Relaxed structures from a DFT study of these cases:
- rutile TiO2 with 1 Bi for Ti and 1 F for O in 8 formula units; lowest arrangement found, stress-free
- anatase TiO2 with 1 Bi for Ti and 1 F for O in 8 formula units; lowest arrangement found, stress-free
- α-PbO2-type TiO2 with 1 Bi for Ti and 1 F for O in 8 formula units; lowest arrangement found, stress-free

They can include metastable forms, forms that only their symmetry keeps from distorting, and reference structures, such as a clean host or a free molecule. Many lattices were held, and may come from another functional. Learned potentials proposed many of the starting structures, and made any amorphous part.

A crystal, started in the rutile structure (BiTi7O15F), loosely relaxed in PBEsol with the lattice free:
{"group": "Cm", "cell": {"a": 13.921, "b": 6.463, "c": 7.1, "beta": 119.71}, "sites": [["Bi", "2a", 0.251, 0, 0.2492], ["F", "2a", 0.4889, 0, 0.1709], ["O", "2a", 0.0011, 0.5, 0.8176], ["O", "2a", 0.0053, 0, 0.7003], ["O", "2a", 0.0071, 0, 0.3334], ["O", "2a", 0.2432, 0.5, 0.4337], ["O", "2a", 0.2494, 0, 0.5747], ["O", "2a", 0.2514, 0, 0.9262], ["O", "2a", 0.2535, 0.5, 0.0926], ["O", "4b", 0.0981, 0.2105, 0.0994], ["O", "4b", 0.1311, 0.3071, 0.637], ["O", "4b", 0.3681, 0.3068, 0.8561], ["O", "4b", 0.4021, 0.2066, 0.4175], ["Ti", "2a", 0.0088, 0.5, 0.5729], ["Ti", "2a", 0.1257, 0, 0.6184], ["Ti", "2a", 0.1302, 0.5, 0.1239], ["Ti", "2a", 0.2473, 0.5, 0.6942], ["Ti", "2a", 0.3638, 0, 0.8657], ["Ti", "2a", 0.3856, 0.5, 0.3659], ["Ti", "2a", 0.4922, 0.5, 0.943]]}

A crystal, started in the rutile structure (BiTi7O15F), loosely relaxed in PBEsol with the lattice free:
{"group": "Imm2", "cell": {"a": 6.462, "b": 11.968, "c": 7.264}, "sites": [["Bi", "2b", 0, 0.5, 0.5396], ["F", "2b", 0, 0.5, 0.1951], ["O", "2a", 0, 0, 0.1521], ["O", "2a", 0, 0, 0.8124], ["O", "2b", 0, 0.5, 0.8448], ["O", "4d", 0, 0.2466, 0.1884], ["O", "4d", 0, 0.261, 0.8301], ["O", "8e", 0.1917, 0.1182, 0.5055], ["O", "8e", 0.2058, 0.3486, 0.488], ["Ti", "2a", 0, 0, 0.5611], ["Ti", "4d", 0, 0.1262, 0.9982], ["Ti", "4d", 0, 0.2396, 0.4394], ["Ti", "4d", 0, 0.3686, 0.9912]]}

A crystal, started in the rutile structure (BiTi7O15F), loosely relaxed in PBEsol with the lattice free:
{"group": "Imm2", "cell": {"a": 6.509, "b": 12.023, "c": 7.139}, "sites": [["Bi", "2b", 0, 0.5, 0.0158], ["F", "2a", 0, 0, 0.6636], ["O", "2a", 0, 0, 0.3203], ["O", "2b", 0, 0.5, 0.3395], ["O", "2b", 0, 0.5, 0.6891], ["O", "4d", 0, 0.2482, 0.6902], ["O", "4d", 0, 0.2609, 0.3301], ["O", "8e", 0.1913, 0.1176, 0.0068], ["O", "8e", 0.2044, 0.3478, 0.9927], ["Ti", "2a", 0, 0, 0.0629], ["Ti", "4d", 0, 0.1421, 0.4801], ["Ti", "4d", 0, 0.2397, 0.9465], ["Ti", "4d", 0, 0.3814, 0.5077]]}

A crystal, started in the rutile structure (BiTi7O15F), loosely relaxed in PBEsol with the lattice free:
{"group": "Cm", "cell": {"a": 14.026, "b": 6.466, "c": 7.124, "beta": 119.9}, "sites": [["Bi", "2a", 0.4952, 0.5, 0.0044], ["F", "2a", 0.0059, 0.5, 0.8529], ["O", "2a", 0.2318, 0, 0.9237], ["O", "2a", 0.244, 0, 0.5719], ["O", "2a", 0.2484, 0.5, 0.4495], ["O", "2a", 0.2527, 0.5, 0.0882], ["O", "2a", 0.4826, 0, 0.18], ["O", "2a", 0.4927, 0.5, 0.3259], ["O", "2a", 0.4948, 0.5, 0.6788], ["O", "4b", 0.1116, 0.3077, 0.6067], ["O", "4b", 0.1463, 0.2059, 0.1729], ["O", "4b", 0.3429, 0.2936, 0.8482], ["O", "4b", 0.376, 0.1921, 0.394], ["Ti", "2a", 0.1121, 0, 0.6323], ["Ti", "2a", 0.1399, 0.5, 0.135], ["Ti", "2a", 0.2364, 0.5, 0.6926], ["Ti", "2a", 0.254, 0, 0.3297], ["Ti", "2a", 0.35, 0, 0.8936], ["Ti", "2a", 0.377, 0.5, 0.3765], ["Ti", "2a", 0.4914, 0, 0.4429]]}

A crystal, started in the rutile structure (BiTi7O15F), loosely relaxed in PBEsol with the lattice free:
{"group": "Cm", "cell": {"a": 13.927, "b": 6.477, "c": 6.943, "beta": 119.39}, "sites": [["Bi", "2a", 0.3743, 0, 0.8471], ["F", "2a", 0.1192, 0.5, 0.7932], ["O", "2a", 0.1207, 0.5, 0.4158], ["O", "2a", 0.1259, 0, 0.9246], ["O", "2a", 0.1315, 0, 0.3051], ["O", "2a", 0.3682, 0.5, 0.6657], ["O", "2a", 0.3733, 0, 0.526], ["O", "2a", 0.3756, 0.5, 0.0379], ["O", "2a", 0.376, 0, 0.1788], ["O", "4b", 0.0243, 0.2937, 0.0118], ["O", "4b", 0.2225, 0.2121, 0.718], ["O", "4b", 0.2548, 0.3069, 0.2435], ["O", "4b", 0.4933, 0.3059, 0.4872], ["Ti", "2a", 0.0107, 0, 0.0301], ["Ti", "2a", 0.1169, 0, 0.6525], ["Ti", "2a", 0.1307, 0.5, 0.163], ["Ti", "2a", 0.2502, 0, 0.2425], ["Ti", "2a", 0.2564, 0.5, 0.7513], ["Ti", "2a", 0.3734, 0.5, 0.4005], ["Ti", "2a", 0.4908, 0, 0.4571]]}

A crystal, started in the rutile structure (BiTi7O15F), relaxed in PBEsol with the lattice free:
{"group": "Cm", "cell": {"a": 13.984, "b": 6.47, "c": 7.22, "beta": 121.05}, "sites": [["Bi", "2a", 0.2498, 0, 0.2734], ["F", "2a", 0.4884, 0, 0.8152], ["O", "2a", 0.0023, 0.5, 0.1922], ["O", "2a", 0.0103, 0, 0.3424], ["O", "2a", 0.249, 0.5, 0.4038], ["O", "2a", 0.2504, 0, 0.5931], ["O", "2a", 0.2515, 0.5, 0.0651], ["O", "2a", 0.2529, 0, 0.9449], ["O", "2a", 0.4971, 0.5, 0.6861], ["O", "4b", 0.0972, 0.2089, 0.0838], ["O", "4b", 0.1317, 0.3089, 0.6383], ["O", "4b", 0.3685, 0.3079, 0.8727], ["O", "4b", 0.402, 0.2049, 0.393], ["Ti", "2a", 0.0107, 0.5, 0.4531], ["Ti", "2a", 0.1236, 0, 0.6193], ["Ti", "2a", 0.127, 0.5, 0.1367], ["Ti", "2a", 0.2504, 0.5, 0.8113], ["Ti", "2a", 0.3632, 0, 0.8863], ["Ti", "2a", 0.382, 0.5, 0.3728], ["Ti", "2a", 0.4898, 0.5, 0.93]]}

A crystal, started in the rutile structure (BiTi7O15F), relaxed in r2SCAN+rVV10 with the lattice free:
{"group": "Cm", "cell": {"a": 13.974, "b": 6.478, "c": 7.004, "beta": 120.04}, "sites": [["Bi", "2a", 0.2508, 0, 0.2354], ["F", "2a", 0.492, 0, 0.1789], ["O", "2a", 0.0021, 0.5, 0.8089], ["O", "2a", 0.0095, 0, 0.6874], ["O", "2a", 0.2501, 0.5, 0.0835], ["O", "2a", 0.2508, 0, 0.9138], ["O", "2a", 0.2529, 0.5, 0.4407], ["O", "2a", 0.2538, 0, 0.5662], ["O", "2a", 0.5, 0.5, 0.3078], ["O", "4b", 0.0994, 0.2109, 0.1095], ["O", "4b", 0.1323, 0.3076, 0.6262], ["O", "4b", 0.3702, 0.3066, 0.8676], ["O", "4b", 0.4019, 0.2064, 0.4067], ["Ti", "2a", 0.01, 0.5, 0.5542], ["Ti", "2a", 0.1239, 0, 0.6327], ["Ti", "2a", 0.1295, 0.5, 0.1149], ["Ti", "2a", 0.2513, 0.5, 0.7019], ["Ti", "2a", 0.3654, 0, 0.8463], ["Ti", "2a", 0.3835, 0.5, 0.3901], ["Ti", "2a", 0.4925, 0.5, 0.0389]]}

A crystal, started in the rutile structure (BiTi7O15F), relaxed in LDA with the lattice free:
{"group": "Cm", "cell": {"a": 13.817, "b": 6.441, "c": 6.882, "beta": 119.81}, "sites": [["Bi", "2a", 0.2506, 0, 0.2382], ["F", "2a", 0.4937, 0, 0.184], ["O", "2a", 0.001, 0, 0.308], ["O", "2a", 0.0012, 0.5, 0.8084], ["O", "2a", 0.0079, 0, 0.6899], ["O", "2a", 0.2507, 0, 0.9162], ["O", "2a", 0.251, 0.5, 0.0788], ["O", "2a", 0.2524, 0.5, 0.4397], ["O", "2a", 0.2528, 0, 0.5675], ["O", "4b", 0.0991, 0.2118, 0.1063], ["O", "4b", 0.1324, 0.3067, 0.6277], ["O", "4b", 0.37, 0.3056, 0.8681], ["O", "4b", 0.4021, 0.207, 0.4051], ["Ti", "2a", 0.0099, 0.5, 0.5506], ["Ti", "2a", 0.1234, 0, 0.6326], ["Ti", "2a", 0.1305, 0.5, 0.1153], ["Ti", "2a", 0.2511, 0.5, 0.7069], ["Ti", "2a", 0.3664, 0, 0.8492], ["Ti", "2a", 0.383, 0.5, 0.3887], ["Ti", "2a", 0.4924, 0.5, 0.0331]]}

A crystal, started in the columbite structure (1 Bi, 1 F, 15 O and 7 Ti atoms), loosely relaxed in PBEsol with the lattice free:
24
Lattice="0.05 -0.0101 4.964 4.6311 5.5921 0.035 -4.7232 5.6682 -0.0575" pbc="T T T"
O -1.543 8.009 0.166
O -1.112 4.869 0.34
O -1.256 2.124 0.404
O 3.582 4.958 0.419
Ti -0.065 0.986 1.245
Bi -0.02 6.752 1.155
Ti 2.374 3.784 1.287
Ti -2.362 3.87 1.303
O 1.269 2.104 2.061
O 1.08 4.841 2.084
O -3.623 5.003 2.092
O 1.484 7.956 2.216
O -1.272 9.105 2.756
O -1.194 3.558 2.879
O 3.616 6.268 2.898
F -1.316 6.239 3.116
Ti 0.061 4.591 3.739
Ti 2.458 7.459 3.726
Ti -2.643 7.585 3.728
Ti 0.005 10.171 3.748
O 1.127 6.252 4.282
O -3.683 6.29 4.515
O 1.193 3.443 4.559
O 1.204 9.083 4.668

A crystal, started in the columbite structure (1 Bi, 1 F, 15 O and 7 Ti atoms), loosely relaxed in PBEsol with the lattice free:
24
Lattice="-0.0526 0.0052 4.9861 4.6884 5.6262 -0.043 -4.6241 5.5729 0.0545" pbc="T T T"
F 3.781 5.229 0.087
O -1.268 2.13 0.391
O -1.217 7.593 0.441
O -1.07 4.885 0.463
Ti 0.059 1.06 1.243
Ti -2.253 3.702 1.224
Bi 2.336 3.905 1.287
Ti 0.023 6.57 1.356
O -3.633 4.884 2
O 1.235 2.105 2.088
O 1.274 7.735 2.121
O 0.82 5.084 2.272
O 3.586 6.26 2.718
O -1.341 3.433 2.885
O -1.153 6.3 2.936
O -1.103 9.026 3.223
Ti 0.219 10.209 3.592
Ti 2.28 7.33 3.724
Ti -0.153 4.58 3.786
Ti -2.314 7.374 3.861
O 1.085 3.383 4.378
O 1.323 9.034 4.542
O -3.555 6.235 4.615
O 1.097 6.244 4.694

A crystal, started in the columbite structure (1 Bi, 1 F, 15 O and 7 Ti atoms), loosely relaxed in PBEsol with the lattice free:
24
Lattice="0.0142 -0.0176 4.9657 4.7366 5.6839 -0.0068 -4.6268 5.5931 -0.0331" pbc="T T T"
O -1.179 2.172 0.271
O 3.734 5.039 0.381
O -1.067 7.739 0.426
O -1.153 5.015 0.621
Ti -2.412 3.83 1.145
Ti 0.087 1.091 1.275
Ti 2.594 3.894 1.273
Ti 0.052 6.653 1.388
O 1.268 5.066 1.801
O -3.588 4.967 2.066
O 1.325 7.787 2.054
O 1.268 2.157 2.249
O -1.389 3.283 2.691
O 3.717 6.335 2.852
O -0.952 6.419 2.914
O -1.128 9.161 2.903
Ti 2.551 7.58 3.592
Bi 0.082 4.476 3.721
Ti 0.112 10.292 3.677
Ti -2.273 7.41 3.846
O 1.39 9.159 4.48
O -3.51 6.244 4.604
F 1.237 6.462 4.562
O 1.583 3.279 4.772

A crystal, started in the columbite structure (1 Bi, 1 F, 15 O and 7 Ti atoms), loosely relaxed in PBEsol with the lattice free:
24
Lattice="-0.1058 0.0773 4.9882 4.6167 5.5195 -0.0113 -4.6821 5.5742 0.1837" pbc="T T T"
F -1.248 2.097 0.431
O -1.16 5.006 0.362
O -3.654 5.673 0.39
O 3.351 4.93 0.525
O -1.207 7.866 0.699
Ti 2.087 3.758 1.28
Ti -2.598 4.189 1.328
Ti -0.037 6.586 1.252
Ti -0.174 0.824 1.512
O 0.998 2.196 1.858
O 0.984 4.947 2.13
O 1.196 7.785 2.138
O -3.78 5.053 2.683
O -1.045 6.177 2.769
O -1.463 3.589 2.902
O -1.476 9.081 3.121
O 3.483 6.27 3.151
Ti -0.173 4.68 3.706
Ti 2.081 7.476 3.712
Bi -2.586 7.198 3.976
Ti -0.347 10.052 4.163
O 1.016 3.609 4.626
O 0.886 6.352 4.571
O 1.131 8.948 4.773

A crystal, started in the columbite structure (1 Bi, 1 F, 15 O and 7 Ti atoms), loosely relaxed in PBEsol with the lattice free:
24
Lattice="0.0696 0.0127 4.9997 4.6907 5.6043 0.0783 -4.6794 5.5951 -0.0501" pbc="T T T"
O -1.522 7.917 0.163
O -1.234 2.083 0.448
O -1.08 4.818 0.376
O 3.627 4.933 0.446
Ti 2.224 3.802 1.039
Bi 0.037 6.725 1.217
Ti -0.033 0.977 1.325
Ti -2.273 3.772 1.331
O 1.299 2.112 2.052
O 1.107 4.823 2.093
O -3.583 4.917 2.124
O 1.553 7.9 2.322
F -1.205 9.025 2.763
O -1.152 3.496 2.905
O 3.735 6.248 2.993
O -1.149 6.22 3.124
Ti 0.002 4.657 3.714
Ti -2.428 7.391 3.683
Ti 2.507 7.421 3.84
Ti 0.243 10.276 3.908
O 1.288 6.186 4.377
O 1.24 3.492 4.535
O -3.579 6.189 4.58
O 1.335 9.037 4.767

A crystal, started in the columbite structure (1 Bi, 1 F, 15 O and 7 Ti atoms), relaxed in PBEsol with the lattice free:
24
Lattice="-0.0657 -0.0065 4.9879 4.6511 5.5786 -0.0681 -4.7077 5.6254 0.0536" pbc="T T T"
O 3.866 5.134 0.131
O -1.221 2.201 0.297
O -1.075 5.001 0.382
O -1.287 7.728 0.391
Ti 0.017 1.052 1.112
Ti 0.059 6.663 1.077
Ti -2.374 3.855 1.213
Bi 2.366 4.008 1.272
O 1.277 7.799 2
O 1.252 2.07 2.066
O -3.577 4.97 2.055
O 0.704 5.238 2.228
O 3.528 6.252 2.656
O -1.332 3.469 2.859
F -1.272 6.349 2.932
O -1.15 9.03 3.11
Ti 2.372 7.41 3.572
Ti -0.157 4.631 3.745
Ti 0.088 10.252 3.669
Ti -2.507 7.595 3.797
O 1.127 3.465 4.304
O 1.272 9.084 4.512
O 1.041 6.314 4.593
O -3.593 6.37 4.572

A crystal, started in the columbite structure (1 Bi, 1 F, 15 O and 7 Ti atoms), loosely relaxed in r2SCAN+rVV10 with the lattice free:
24
Lattice="-0.0672 -0.0045 4.9917 4.653 5.5741 -0.0672 -4.7036 5.6158 0.0573" pbc="T T T"
O 3.867 5.132 0.12
O -1.215 2.198 0.3
O -1.075 4.996 0.386
O -1.28 7.729 0.394
Ti 0.028 1.048 1.116
Ti 0.055 6.66 1.091
Ti -2.368 3.848 1.216
Bi 2.368 4.018 1.27
O 1.274 7.795 2.011
O 1.25 2.08 2.064
O -3.574 4.969 2.056
O 0.709 5.236 2.242
O 3.529 6.242 2.656
O -1.329 3.463 2.862
F -1.275 6.336 2.931
O -1.143 9.012 3.102
Ti 2.371 7.398 3.585
Ti -0.158 4.627 3.749
Ti 0.09 10.236 3.673
Ti -2.505 7.588 3.803
O 1.126 3.459 4.312
O 1.274 9.066 4.519
O 1.041 6.3 4.609
O -3.581 6.356 4.576

A crystal, started in the columbite structure (1 Bi, 1 F, 15 O and 7 Ti atoms), loosely relaxed in LDA with the lattice free:
24
Lattice="-0.068 -0.0072 4.9484 4.6175 5.5117 -0.071 -4.6677 5.553 0.0549" pbc="T T T"
O 3.827 5.08 0.104
O -1.214 2.181 0.3
O -1.067 4.948 0.389
O -1.279 7.643 0.392
Ti 0.036 1.03 1.104
Ti 0.048 6.582 1.083
Ti -2.348 3.79 1.201
Bi 2.35 3.981 1.262
O 1.247 2.056 2.047
O -3.557 4.916 2.024
O 1.27 7.706 1.984
O 0.702 5.176 2.22
O 3.507 6.162 2.622
O -1.322 3.422 2.838
F -1.261 6.257 2.9
O -1.135 8.899 3.081
Ti 2.35 7.312 3.556
Ti 0.095 10.134 3.627
Ti -0.162 4.58 3.724
Ti -2.475 7.508 3.766
O 1.116 3.419 4.28
O -3.555 6.273 4.533
O 1.269 8.958 4.463
O 1.027 6.228 4.562
